Relaxed point defects in Hf3BN2 (Immm)

Each is one defect in a periodic cell, named by the atoms that it adds and removes. Nearby atoms may have rearranged, and its site needn't be the most stable one. Unless it was free, the lattice is the bulk crystal's, which may come from another functional.

Pd in place of one B atom (B8Hf27N18Pd), relaxed in r2SCAN:
54
Lattice="4.911 6.9056 4.9116 -4.911 6.9056 4.9116 -4.911 -6.9056 4.9116" pbc="T T T"
Hf -1.628 2.313 1.659
Hf -0.127 0.003 3.112
N -3.269 -2.303 3.289
N -3.269 2.308 3.289
N 0.004 2.314 3.28
B -4.903 -4.598 4.913
Hf -4.902 -2.3 4.913
Hf -1.637 -2.3 4.913
B -1.611 0.003 4.913
Hf -4.902 2.305 4.913
Hf -1.637 2.305 4.913
Hf 1.642 2.48 4.913
B -4.903 4.604 4.913
B -1.636 4.604 4.913
B 1.642 4.635 4.913
Hf -4.891 6.908 4.913
Hf -1.647 6.908 4.913
Hf 1.641 6.908 4.913
N -6.542 -2.309 6.546
N -3.269 -2.303 6.537
N -6.542 2.314 6.546
N -3.269 2.308 6.537
N 0.004 2.314 6.546
N -3.269 6.908 6.539
N 0.033 6.908 6.53
N 3.251 6.908 6.531
Hf -3.27 0.003 6.559
Hf -6.539 4.598 6.571
Hf -3.269 4.612 6.565
Hf 0 4.598 6.571
Hf -3.269 9.204 6.565
Hf 0 9.219 6.571
Hf -6.412 0.003 6.715
Hf -0.127 0.003 6.715
Hf -1.501 6.908 8.023
Hf -4.911 -2.308 8.167
N -8.18 0.003 8.199
N -4.878 0.003 8.208
N -1.66 0.003 8.207
Hf -4.911 2.313 8.167
Hf -1.628 2.313 8.167
N -4.907 4.597 8.192
N -1.631 4.597 8.192
Hf 1.641 6.908 8.179
N -1.631 9.219 8.192
B -6.547 2.307 9.825
B -3.269 2.276 9.825
Hf -3.269 4.431 9.825
Pd -3.269 6.908 9.825
B -0.016 6.908 9.825
N -4.907 4.597 11.458
Hf -6.539 4.598 13.079
Hf -3.269 4.612 13.085
Hf -3.269 9.204 13.085

Pd in place of one N atom (B9Hf27N17Pd), relaxed in r2SCAN:
54
Lattice="4.911 6.9056 4.9116 -4.911 6.9056 4.9116 -4.911 -6.9056 4.9116" pbc="T T T"
Hf -1.637 -2.303 1.653
Hf -1.637 2.303 1.653
N -3.274 -2.308 3.283
N -3.274 2.308 3.283
N -0.021 2.314 3.306
Hf -0.009 4.592 3.274
Hf -0.116 0 3.352
B -4.907 -4.597 4.922
B -4.892 0 4.923
B -1.656 0 4.923
Hf -1.632 2.306 4.907
B -4.907 4.597 4.922
B -1.641 4.597 4.922
B 1.637 4.598 4.921
Hf 1.637 6.906 4.931
Pd -3.274 6.906 6.429
N 0.01 2.302 6.545
N 0.04 6.906 6.537
N 3.234 6.906 6.537
Hf -3.274 -4.384 6.611
N -3.274 -2.264 6.552
Hf -3.274 0 6.584
N -3.274 2.264 6.552
Hf -3.274 4.384 6.611
Hf 0 4.603 6.565
Hf 0 9.208 6.565
N -4.883 0 8.159
N -1.665 0 8.159
Hf -4.92 2.313 8.186
Hf -1.628 2.313 8.186
N -4.932 4.591 8.218
N -1.616 4.591 8.218
Hf 1.637 6.906 8.162
N -1.616 9.22 8.218
Hf -1.628 11.498 8.186
Hf -1.521 6.906 8.264
Hf -6.363 0 9.658
Hf -0.185 0 9.658
B -6.552 2.309 9.833
B -3.274 2.307 9.832
Hf -6.543 4.6 9.819
Hf -3.274 4.61 9.832
Hf -0.005 4.6 9.819
B -3.274 6.906 9.815
Hf -3.274 9.201 9.832
Hf -0.005 9.211 9.819
N -4.901 4.603 11.457
N -1.647 4.603 11.457
Hf -4.899 6.906 11.455
Hf -1.649 6.906 11.455
N -1.647 9.208 11.457
Hf -3.274 4.606 13.093
N -3.274 6.906 13.059
Hf -3.274 9.206 13.093

Mo in place of one Hf atom (B9Hf26MoN18), relaxed in r2SCAN:
54
Lattice="4.911 6.9056 4.9116 -4.911 6.9056 4.9116 -4.911 -6.9056 4.9116" pbc="T T T"
Hf 0 0 0.037
Hf -1.63 -2.276 1.659
Hf -1.63 2.276 1.659
N -3.259 -2.296 3.281
N -3.259 2.296 3.281
N 0 2.318 3.309
Mo 0 0 3.459
B -4.911 -4.608 4.918
B -1.6 0 4.892
Hf -1.617 2.295 4.901
Hf 1.617 2.295 4.901
B -4.911 4.608 4.918
B -1.639 4.603 4.91
B 1.639 4.603 4.91
N -3.28 -2.313 6.541
Hf -3.253 0 6.52
N -3.28 2.313 6.541
N 0 2.296 6.527
N -3.252 6.906 6.524
N 0 6.906 6.533
N 3.252 6.906 6.524
Hf 0 0 6.588
Hf -3.281 4.63 6.571
Hf 0 4.611 6.564
Hf -3.281 9.181 6.571
Hf 0 9.2 6.564
Hf -4.911 -2.305 8.159
Hf -1.641 -2.299 8.168
N -8.183 0 8.203
N -4.911 0 8.196
N -1.639 0 8.203
Hf -4.911 2.305 8.159
Hf -1.641 2.299 8.168
N -4.911 4.588 8.221
N -1.652 4.61 8.193
Hf -1.643 6.906 8.155
Hf 1.643 6.906 8.155
N -1.652 9.201 8.193
Hf -6.547 0 9.804
Hf -3.275 0 9.804
B -6.55 2.302 9.822
B -3.272 2.302 9.822
Hf -6.528 4.611 9.812
Hf -3.294 4.611 9.812
Hf 0 4.604 9.819
B -3.311 6.906 9.804
B 0 6.906 9.808
Hf 0 9.207 9.819
N -4.911 4.609 11.439
Hf -1.658 6.906 11.431
N -1.631 4.593 11.453
N -1.631 9.219 11.453
Hf -3.27 4.606 13.079
Hf -3.27 9.205 13.079

Mo in place of one B atom (B8Hf27MoN18), relaxed in r2SCAN:
54
Lattice="4.911 6.9056 4.9116 -4.911 6.9056 4.9116 -4.911 -6.9056 4.9116" pbc="T T T"
Hf -1.648 -2.275 1.674
N -1.607 0.004 1.667
Hf -1.63 2.301 1.666
N -3.279 -2.306 3.299
N -0.032 2.331 3.272
Hf 0.012 4.59 3.272
Hf -1.638 -2.296 4.913
B -1.647 0 4.913
Hf -1.703 2.297 4.913
Hf 1.456 2.525 4.913
B -1.65 4.591 4.913
B 1.642 4.686 4.913
Hf -4.91 6.899 4.913
Hf -1.636 6.904 4.913
N -3.279 -2.306 6.527
N -3.304 2.288 6.53
Hf -3.308 4.543 6.535
N -3.308 6.89 6.466
N 0.095 6.923 6.478
N -6.528 -2.368 6.609
Hf -3.282 0.007 6.559
N -0.033 2.331 6.555
Hf 0.012 4.59 6.554
Hf -3.253 9.215 6.567
Hf -6.471 -0.17 6.929
Hf -1.56 6.736 7.809
N -1.617 4.538 8.129
Hf -1.648 -2.275 8.152
N -1.607 0.004 8.16
Hf -8.164 2.309 8.171
Hf -4.904 2.321 8.18
Hf -1.63 2.301 8.161
N -4.905 4.606 8.194
Hf -4.89 6.91 8.185
Hf 1.629 6.913 8.179
N -1.669 9.212 8.167
N 1.607 9.193 8.208
Hf 1.603 11.449 8.203
N -8.22 -0.015 8.272
N -4.816 0.017 8.26
Hf -3.254 0.039 9.825
B -6.548 2.309 9.825
B -3.271 2.337 9.825
B -0.004 2.303 9.825
Hf -3.261 4.628 9.825
Hf -0.004 4.595 9.825
B -0.177 6.882 9.825
Mo -2.662 7.184 9.825
Hf -0.138 9.179 9.825
B -0.033 11.485 9.825
Hf -4.904 2.321 11.47
N -4.905 4.606 11.455
Hf -4.89 6.91 11.465
N -1.669 9.211 11.482

Mo in place of one N atom (B9Hf27MoN17), relaxed in r2SCAN:
54
Lattice="4.911 6.9056 4.9116 -4.911 6.9056 4.9116 -4.911 -6.9056 4.9116" pbc="T T T"
Hf -1.673 2.367 1.709
N -1.741 0 1.761
Hf 1.637 2.445 1.793
Hf -0.019 0 3.239
N -3.274 -2.334 3.326
Hf -3.274 0 3.288
N -3.274 2.334 3.326
N -0.031 2.33 3.315
Hf 0.011 4.59 3.278
Hf 3.263 4.59 3.278
Hf -4.903 -2.329 4.916
B -1.601 0 4.889
Hf -4.903 2.329 4.916
Hf -1.645 2.329 4.916
B 1.637 4.592 4.943
Hf 1.637 6.906 4.935
B -4.888 -4.692 4.982
B -4.888 4.692 4.982
B -1.66 4.692 4.982
Mo -3.274 6.906 5.405
N -3.274 -2.282 6.541
Hf -3.274 0 6.517
Hf -0.008 0 6.534
N -3.274 2.282 6.541
N -6.555 -2.292 6.569
N -6.555 2.292 6.569
N 0.007 2.292 6.569
Hf -6.584 4.538 6.621
Hf 0.036 4.538 6.621
Hf 0.036 9.273 6.621
Hf -3.274 4.46 6.705
N 0.104 6.906 6.673
N -4.808 0 8.049
N -1.74 0 8.049
Hf -8.185 -2.182 8.229
Hf -8.185 2.182 8.229
Hf -4.9 2.316 8.19
Hf -1.648 2.316 8.19
N -4.942 4.576 8.226
N -1.606 4.576 8.226
Hf -1.618 6.906 8.15
N -1.606 9.235 8.226
Hf -5.925 0 9.819
Hf -0.623 0 9.819
Hf -6.556 4.577 9.828
Hf -3.274 4.611 9.844
B -3.274 6.906 9.809
B -0.036 6.906 9.801
Hf -3.274 9.2 9.844
B -6.571 2.214 9.893
B -3.274 2.314 9.855
Hf -1.629 6.906 11.446
N -4.904 4.613 11.481
N -3.274 6.906 12.99

Ti in place of one Hf atom (B9Hf26N18Ti), relaxed in r2SCAN:
54
Lattice="4.911 6.9056 4.9116 -4.911 6.9056 4.9116 -4.911 -6.9056 4.9116" pbc="T T T"
Hf 0 0 0.036
N -1.624 0 1.64
Hf -1.627 -2.283 1.664
Hf -1.627 2.283 1.664
N -3.268 -2.299 3.285
Ti 0 0 3.323
N -3.268 2.299 3.285
N 0 2.287 3.293
B -4.911 -4.606 4.915
Hf -4.911 -2.302 4.911
B -1.597 0 4.881
Hf -4.911 2.302 4.911
Hf -1.625 2.299 4.903
Hf 1.625 2.299 4.903
B -4.911 4.606 4.915
B -1.638 4.604 4.912
B 1.638 4.604 4.912
N -3.275 -2.3 6.537
Hf -3.265 0 6.544
N -3.275 2.3 6.537
N 0 2.301 6.536
N 0 6.906 6.537
Hf 0 0 6.569
Hf -3.284 4.622 6.576
Hf 0 4.607 6.562
N -3.287 6.906 6.551
Hf -3.284 9.189 6.576
Hf 0 9.204 6.562
Hf -4.911 -2.299 8.168
Hf -1.639 -2.299 8.17
N -8.182 0 8.196
N -4.911 0 8.191
N -1.64 0 8.196
Hf -4.911 2.299 8.168
Hf -1.639 2.299 8.17
N -4.911 4.618 8.205
N -1.643 4.607 8.197
Hf -1.653 6.906 8.163
Hf 1.653 6.906 8.163
N -1.643 9.204 8.197
Hf -6.549 0 9.818
Hf -3.273 0 9.818
B -6.549 2.301 9.823
B -3.273 2.301 9.823
Hf -6.536 4.606 9.814
Hf -3.286 4.606 9.814
B -3.314 6.906 9.793
B 0 6.906 9.815
N -4.911 4.605 11.448
N -1.636 4.605 11.448
N -1.636 9.206 11.448
Hf -1.646 6.906 11.455
Hf -3.272 4.606 13.081
Hf -3.272 9.205 13.081

Ti in place of one B atom (B8Hf27N18Ti, net moment 1.4 μB), relaxed in r2SCAN:
54
Lattice="4.911 6.9056 4.9116 -4.911 6.9056 4.9116 -4.911 -6.9056 4.9116" pbc="T T T"
Hf -1.645 -2.288 1.672
N -1.617 -0.007 1.656
Hf -1.636 2.303 1.664
Hf -0.014 -0.003 3.241
N -3.278 -2.315 3.289
N -0.045 2.324 3.264
B -4.912 -4.606 4.913
Hf -4.909 -2.316 4.913
B -1.627 -0.005 4.913
Hf -1.704 2.292 4.913
Hf 1.406 2.573 4.914
B -1.654 4.585 4.913
B 1.631 4.685 4.913
Hf -4.905 6.893 4.913
Hf -1.651 6.897 4.913
N -3.278 -2.315 6.538
N -3.304 2.283 6.541
Hf -3.305 4.564 6.546
N -3.309 6.883 6.484
N 0.09 6.918 6.48
N -6.542 -2.353 6.579
Hf -3.273 -0.008 6.554
Hf -0.014 -0.003 6.586
N -0.045 2.324 6.563
Hf -0.006 4.588 6.565
Hf -3.265 9.186 6.58
Hf -6.438 -0.168 6.905
Hf -1.527 6.738 7.833
Hf -4.917 -2.318 8.173
Hf -1.645 -2.288 8.154
N -1.617 -0.007 8.171
Hf -4.909 2.321 8.178
Hf -1.636 2.303 8.162
N -4.904 4.608 8.195
N -1.632 4.553 8.159
Hf 1.638 6.898 8.184
N -1.7 9.13 8.241
N 1.607 9.188 8.198
Hf 1.606 11.47 8.192
N -8.22 -0.022 8.254
N -4.821 0.012 8.258
Hf -3.262 0.04 9.825
B -6.552 2.297 9.825
B -3.28 2.346 9.825
Hf -6.549 4.598 9.825
Hf -3.259 4.628 9.825
B -0.155 6.885 9.825
Ti -2.493 7.466 9.824
Hf -0.057 9.195 9.825
B -0.032 11.487 9.825
N -1.7 9.131 11.408
Hf -4.909 2.321 11.471
N -4.905 4.608 11.455
Hf -3.265 9.186 13.069

Ti in place of one N atom (B9Hf27N17Ti), relaxed in r2SCAN:
54
Lattice="4.911 6.9056 4.9116 -4.911 6.9056 4.9116 -4.911 -6.9056 4.9116" pbc="T T T"
Hf -1.656 2.359 1.711
N -1.73 0.003 1.776
Hf 1.642 2.449 1.763
N -3.269 -2.331 3.32
Hf -3.269 0.003 3.294
Hf -0.028 0.003 3.259
N -3.269 2.336 3.32
N -0.024 2.334 3.32
Hf 0.015 4.589 3.281
Hf -4.906 -2.324 4.923
B -1.6 0.003 4.907
Hf -4.906 2.329 4.923
Hf -1.633 2.329 4.923
B 1.641 4.594 4.945
Hf -1.015 6.908 4.921
Hf 1.643 6.908 4.942
Hf 4.301 6.908 4.92
B -4.877 -4.69 4.972
B -4.877 4.695 4.972
B -1.662 4.696 4.972
Ti -3.268 6.908 5.323
Hf -6.54 0.003 6.547
Hf -3.269 0.003 6.537
Hf 0.001 0.003 6.546
N -6.545 -2.293 6.569
N -3.269 -2.292 6.553
N -6.545 2.298 6.569
N -3.269 2.298 6.553
N 0.006 2.299 6.568
Hf -6.567 4.552 6.622
Hf 0.029 4.552 6.622
Hf 0.029 9.265 6.622
Hf -3.269 4.462 6.674
N 0.103 6.908 6.688
N -4.822 0.003 8.056
N -1.717 0.003 8.056
Hf -8.181 -2.22 8.204
Hf -8.181 2.225 8.204
Hf -4.896 2.322 8.193
Hf -1.643 2.322 8.193
N -4.935 4.577 8.231
N -1.603 4.577 8.231
Hf -1.6 6.908 8.171
N -1.604 9.239 8.231
Hf -1.643 11.495 8.193
Hf -6.544 4.582 9.834
Hf -3.27 4.615 9.841
B -3.269 6.908 9.811
B -0.028 6.908 9.818
Hf -3.27 9.201 9.841
B -6.573 2.215 9.884
B -3.27 2.317 9.857
N -4.905 4.612 11.48
N -3.271 6.908 13.037

Nb in place of one Hf atom (B9Hf26N18Nb), relaxed in r2SCAN:
54
Lattice="4.911 6.9056 4.9116 -4.911 6.9056 4.9116 -4.911 -6.9056 4.9116" pbc="T T T"
Hf 0 0 0.023
Hf -1.632 -2.283 1.659
Hf -1.632 2.283 1.659
N -3.266 -2.298 3.285
N -3.266 2.298 3.285
N 0 2.311 3.299
Nb 0 0 3.355
B -4.911 -4.607 4.916
B -1.611 0 4.895
Hf -1.63 2.3 4.908
Hf 1.63 2.3 4.908
B -4.911 4.607 4.916
B -1.637 4.603 4.911
B 1.637 4.603 4.911
N -3.276 -2.304 6.538
Hf -3.267 0 6.543
N -3.276 2.304 6.538
N 0 2.299 6.533
N -3.259 6.906 6.527
N 0 6.906 6.535
N 3.259 6.906 6.527
Hf 0 0 6.574
Hf -3.279 4.623 6.57
Hf 0 4.604 6.563
Hf -3.279 9.189 6.57
Hf 0 9.207 6.563
Hf -4.911 -2.313 8.166
Hf -1.638 -2.299 8.169
N -8.182 0 8.2
N -4.911 0 8.195
N -1.64 0 8.2
Hf -4.911 2.313 8.166
Hf -1.638 2.299 8.169
N -4.911 4.595 8.21
N -1.645 4.608 8.197
Hf -1.641 6.906 8.16
Hf 1.641 6.906 8.16
N -1.645 9.204 8.197
Hf -6.546 0 9.814
Hf -3.276 0 9.814
B -6.548 2.302 9.822
B -3.274 2.302 9.822
Hf -6.541 4.605 9.82
Hf -3.281 4.605 9.82
Hf 0 4.603 9.82
B -3.3 6.906 9.807
B 0 6.906 9.815
Hf 0 9.208 9.82
N -4.911 4.607 11.445
N -1.635 4.602 11.45
N -1.635 9.209 11.45
Hf -1.644 6.906 11.454
Hf -3.273 4.607 13.081
Hf -3.273 9.205 13.081

Nb in place of one B atom (B8Hf27N18Nb), relaxed in r2SCAN:
54
Lattice="4.911 6.9056 4.9116 -4.911 6.9056 4.9116 -4.911 -6.9056 4.9116" pbc="T T T"
Hf -1.648 -2.281 1.671
N -1.612 -0.002 1.658
Hf -1.632 2.304 1.665
N -3.276 -2.312 3.295
N -0.045 2.334 3.265
B -4.911 -4.605 4.913
Hf -4.907 -2.316 4.913
B -1.638 -0.002 4.913
Hf -1.705 2.294 4.913
Hf 1.41 2.576 4.913
B -1.651 4.587 4.913
B 1.64 4.699 4.913
Hf -4.904 6.896 4.913
Hf -1.642 6.902 4.913
N -3.275 -2.312 6.531
N -3.303 2.286 6.534
Hf -3.308 4.547 6.538
N -3.307 6.884 6.461
N 0.1 6.925 6.474
N -6.528 -2.373 6.601
Hf -3.277 0 6.558
N -0.045 2.334 6.561
Hf 0.004 4.593 6.562
Hf -3.255 9.203 6.575
Hf -6.454 -0.189 6.934
Hf -1.543 6.718 7.804
N -1.616 4.533 8.137
Hf -4.907 -2.313 8.176
Hf -1.647 -2.281 8.155
N -1.612 -0.002 8.168
Hf -4.904 2.323 8.179
Hf -1.632 2.304 8.161
N -4.913 4.6 8.188
Hf -4.906 6.9 8.159
Hf 1.635 6.906 8.18
N -1.678 9.187 8.194
N 1.608 9.191 8.204
Hf 1.603 11.452 8.2
N -8.218 -0.022 8.278
N -4.811 0.02 8.264
Hf -3.253 0.046 9.825
B -6.549 2.305 9.825
B -3.275 2.345 9.825
Hf -6.547 4.603 9.825
Hf -3.251 4.647 9.825
B -0.164 6.881 9.825
Nb -2.623 7.299 9.825
Hf -0.108 9.188 9.825
B -0.031 11.484 9.825
Hf -4.904 2.323 11.47
N -4.913 4.6 11.462
Hf -4.905 6.901 11.491
N -1.678 9.186 11.455
Hf -3.255 9.203 13.074

Nb in place of one N atom (B9Hf27N17Nb), relaxed in r2SCAN:
54
Lattice="4.911 6.9056 4.9116 -4.911 6.9056 4.9116 -4.911 -6.9056 4.9116" pbc="T T T"
Hf -1.666 2.365 1.713
N -1.747 0 1.78
Hf 1.637 2.463 1.796
Hf -0.024 0 3.243
N -3.274 -2.335 3.32
Hf -3.274 0 3.295
N -3.274 2.335 3.32
N -0.034 2.336 3.321
Hf 0.01 4.591 3.278
Hf 3.264 4.591 3.278
Hf -4.905 -2.33 4.919
B -1.601 0 4.893
Hf -4.905 2.33 4.919
Hf -1.643 2.33 4.919
B 1.637 4.593 4.945
Hf -0.976 6.906 4.914
Hf 1.637 6.906 4.939
Hf 4.25 6.906 4.914
B -4.881 -4.7 4.98
B -4.881 4.7 4.98
B -1.667 4.7 4.98
Nb -3.274 6.906 5.384
N -3.274 -2.278 6.543
Hf -3.274 0 6.517
Hf -0.003 0 6.532
N -3.274 2.278 6.543
N -6.553 -2.294 6.566
N -6.553 2.294 6.566
N 0.005 2.294 6.566
Hf -6.577 4.541 6.624
Hf 0.029 4.541 6.624
Hf 0.029 9.27 6.624
Hf -3.274 4.443 6.707
N 0.11 6.906 6.691
N -4.814 0 8.039
N -1.734 0 8.039
Hf -8.185 -2.193 8.215
Hf -8.185 2.193 8.215
Hf -4.901 2.315 8.19
Hf -1.647 2.315 8.19
N -4.945 4.57 8.232
N -1.603 4.57 8.232
Hf -1.613 6.906 8.155
N -1.603 9.242 8.232
Hf -6.554 4.576 9.83
Hf -3.274 4.61 9.841
B -3.274 6.906 9.805
B -0.036 6.906 9.805
Hf -3.274 9.201 9.841
B -6.578 2.205 9.891
B -3.274 2.313 9.856
Hf -1.634 6.906 11.444
N -4.906 4.611 11.478
N -3.274 6.906 12.965

Mn in place of one Hf atom (B9Hf26MnN18, net moment 3.8 μB), relaxed in r2SCAN:
54
Lattice="4.911 6.9056 4.9116 -4.911 6.9056 4.9116 -4.911 -6.9056 4.9116" pbc="T T T"
Hf 0 0 0.06
Hf -1.623 2.286 1.666
Hf 1.623 2.286 1.666
N -3.264 -2.3 3.284
N -3.264 2.3 3.284
N 0 2.389 3.283
Mn 0 0 3.433
B -4.911 -4.605 4.916
B -1.602 0 4.893
Hf -1.616 2.308 4.891
Hf 1.616 2.308 4.891
B -4.911 4.605 4.916
B -1.642 4.607 4.915
B 1.642 4.607 4.915
Hf -1.635 6.906 4.912
Hf 1.635 6.906 4.912
N -3.272 -2.302 6.534
Hf -3.259 0 6.543
N -3.272 2.302 6.534
N 0 2.305 6.537
N -3.255 6.906 6.513
N 0 6.906 6.533
N 3.255 6.906 6.513
Hf 0 0 6.582
Hf -6.534 4.62 6.578
Hf -3.288 4.62 6.578
Hf 0 4.609 6.565
Hf 0 9.202 6.565
Hf -4.911 -2.279 8.162
Hf -1.639 -2.295 8.17
N -8.187 0 8.195
N -4.911 0 8.171
N -1.635 0 8.195
Hf -4.911 2.279 8.162
Hf -1.639 2.295 8.17
N -4.911 4.517 8.194
N -1.647 4.605 8.196
Hf -1.655 6.906 8.16
Hf 1.655 6.906 8.16
N -1.647 9.206 8.196
B -6.553 2.299 9.826
B -3.269 2.299 9.826
Hf -6.527 4.597 9.803
Hf -3.295 4.597 9.803
Hf 0 4.604 9.821
B -3.309 6.906 9.804
B 0 6.906 9.807
Hf 0 9.207 9.821
N -4.911 4.601 11.449
N -1.639 4.604 11.446
N -1.639 9.208 11.446
Hf -1.652 6.906 11.454
Hf -3.272 4.61 13.082
Hf -3.272 9.201 13.082

Mn in place of one B atom (B8Hf27MnN18), relaxed in r2SCAN:
54
Lattice="4.911 6.9056 4.9116 -4.911 6.9056 4.9116 -4.911 -6.9056 4.9116" pbc="T T T"
N -1.634 0.003 1.642
Hf -1.636 -2.294 1.662
Hf -1.636 2.299 1.662
Hf 1.64 2.318 1.652
N -3.277 -2.3 3.292
N -3.276 2.305 3.292
N -0.011 2.326 3.275
B -4.909 -4.595 4.913
Hf -1.65 -2.302 4.913
B -1.652 0.002 4.913
Hf -1.65 2.307 4.913
Hf 1.617 2.35 4.913
B -4.91 4.6 4.913
B -1.638 4.6 4.913
B 1.647 4.613 4.913
Hf -4.902 6.908 4.913
Hf -1.641 6.908 4.913
Hf 1.641 6.908 4.913
N -3.276 -2.3 6.534
N -3.276 2.305 6.534
N -3.279 6.908 6.486
N 0.028 6.908 6.516
N -6.523 -2.34 6.584
Hf -3.272 0.002 6.568
N -6.523 2.346 6.583
N -0.011 2.326 6.551
Hf -3.271 4.592 6.564
Hf 0.001 4.597 6.567
Hf 0 9.22 6.567
Hf -6.495 0.003 6.728
Hf -1.584 6.908 8.01
Hf -4.91 -2.309 8.171
Hf -1.636 -2.294 8.165
N -4.883 0.003 8.222
N -1.634 0.002 8.185
Hf -4.91 2.314 8.171
Hf -1.635 2.298 8.164
Hf 1.639 2.319 8.174
N -4.922 4.585 8.186
N -1.612 4.564 8.155
Hf -4.893 6.909 8.162
Hf 1.638 6.908 8.17
N -1.612 9.251 8.155
N -8.191 0.003 8.251
B -6.549 2.311 9.825
B -3.263 2.298 9.825
Hf -3.294 4.562 9.825
Hf -0.034 4.603 9.825
Mn -3.078 6.909 9.825
B -0.087 6.908 9.825
Hf -0.034 9.213 9.825
N -4.923 4.585 11.463
Hf -4.894 6.908 11.487
Hf -3.272 4.592 13.086

Mn in place of one N atom (B9Hf27MnN17, net moment 1.6 μB), relaxed in r2SCAN:
54
Lattice="4.911 6.9056 4.9116 -4.911 6.9056 4.9116 -4.911 -6.9056 4.9116" pbc="T T T"
Hf -1.656 2.342 1.691
Hf 1.642 2.508 1.832
Hf -0.009 0.005 3.237
N -3.269 -2.323 3.321
N -3.269 2.31 3.311
N -0.018 2.323 3.325
Hf 0.003 4.591 3.277
Hf -4.906 -2.322 4.91
B -1.6 -0.003 4.889
Hf -4.901 2.308 4.916
Hf -1.637 2.308 4.916
B -4.929 4.594 4.944
B -1.61 4.594 4.944
B 1.642 4.59 4.935
Hf 1.642 6.908 4.932
B -4.875 -4.68 4.989
Mn -3.27 7.227 5.632
N -3.269 -2.24 6.537
Hf -3.269 0.003 6.54
N -6.55 -2.295 6.563
Hf -6.536 -0.008 6.555
N -6.552 2.286 6.572
N -3.269 2.317 6.556
N 0.013 2.286 6.572
Hf -6.573 4.548 6.604
Hf -3.269 4.534 6.605
Hf 0.034 4.548 6.604
N 0.082 6.897 6.593
N 3.201 6.897 6.594
Hf 0.028 9.248 6.603
N -4.822 0.002 8.103
N -1.717 0.001 8.103
Hf -1.619 6.91 8.148
Hf -8.18 -2.211 8.245
N -8.18 0 8.233
Hf -8.18 2.204 8.236
Hf -4.9 2.32 8.19
Hf -1.639 2.32 8.19
N -4.924 4.585 8.21
N -1.614 4.585 8.21
Hf 1.642 6.896 8.179
N -1.609 9.229 8.236
Hf -1.631 11.496 8.189
Hf -6.122 -0.051 9.78
Hf -0.417 -0.051 9.78
B -3.269 2.315 9.849
Hf -6.544 4.584 9.821
Hf -3.269 4.614 9.836
B -3.269 6.905 9.82
B -0.027 6.903 9.801
B -6.575 2.226 9.901
Hf -3.269 9.19 9.87
N -4.899 4.611 11.474
Hf -4.914 6.898 11.467
